Relaxed structures: I4/mmm KAgO(110) on P42/mnm TiO2(101)

2 cells of KAgO(110) on 3 of TiO2(101), with [001] along [10-1]; the film is strained by +1.0% and −0.4% in the plane and +0.1% along its normal. The learned potential PET-MAD placed the film on the substrate, for up to three pairs of terminations. DFT then relaxed up to 6 Å on each side of the interface, with the rest of the substrate held and the rest of the film rigid, and the same atoms of each slab alone.

The strained slab of I4/mmm KAgO(110) alone (24 Ag, 24 K and 24 O atoms), relaxed in r2SCAN+rVV10:
72
Lattice="0 5.4581 0 -13.7624 0 0 0 0 32" pbc="T T F"
K -9.244 2.587 6.813
K -4.705 2.585 6.806
K -11.585 5.313 6.803
K -2.363 5.315 6.813
O -11.813 2.586 7.04
O -2.138 2.59 7.04
Ag -0.094 2.589 7.038
O -9.019 5.32 7.04
Ag -6.975 5.318 7.038
O -4.931 5.315 7.04
Ag -11.796 2.57 9.091
Ag -2.155 2.578 9.091
Ag -9.036 5.308 9.091
Ag -4.915 5.297 9.091
O -11.81 2.555 11.139
O -2.14 2.565 11.139
O -9.022 5.293 11.139
O -4.929 5.283 11.139
Ag -0.094 2.56 11.158
Ag -6.975 5.288 11.158
K -9.174 2.564 11.3
K -4.774 2.555 11.299
K -11.658 5.286 11.297
K -2.292 5.294 11.299
K -11.651 2.546 13.778
K -2.297 2.565 13.777
K -9.178 5.294 13.777
K -4.77 5.275 13.778
O -4.928 2.545 13.944
O -9.018 2.567 13.945
Ag -6.973 2.557 13.926
O -11.809 5.274 13.944
O -2.137 5.296 13.945
Ag -0.092 5.286 13.926
Ag -4.907 2.541 15.993
Ag -9.044 2.569 15.992
Ag -11.789 5.27 15.993
Ag -2.162 5.298 15.992
O -9.02 2.566 18.04
O -4.93 2.551 18.041
O -11.811 5.28 18.041
O -2.138 5.295 18.04
Ag -6.975 2.56 18.058
Ag -0.094 5.289 18.058
K -11.651 2.547 18.207
K -2.297 2.564 18.208
K -9.179 5.293 18.208
K -4.769 5.276 18.207
K -4.77 2.546 20.691
K -9.178 2.565 20.691
K -11.651 5.275 20.691
K -2.297 5.294 20.691
Ag -0.092 2.557 20.839
Ag -6.973 5.286 20.839
O -11.809 2.545 20.858
O -2.137 2.567 20.859
O -9.018 5.296 20.859
O -4.928 5.274 20.858
Ag -11.78 2.555 22.904
Ag -2.172 2.576 22.905
Ag -9.053 5.305 22.905
Ag -4.899 5.285 22.904
O -11.81 2.57 24.949
O -4.929 5.299 24.949
O -2.146 2.578 24.952
Ag -0.097 2.577 24.964
O -9.027 5.307 24.952
Ag -6.978 5.306 24.964
K -9.244 2.572 25.221
K -4.71 2.568 25.218
K -11.592 5.298 25.218
K -2.362 5.301 25.221
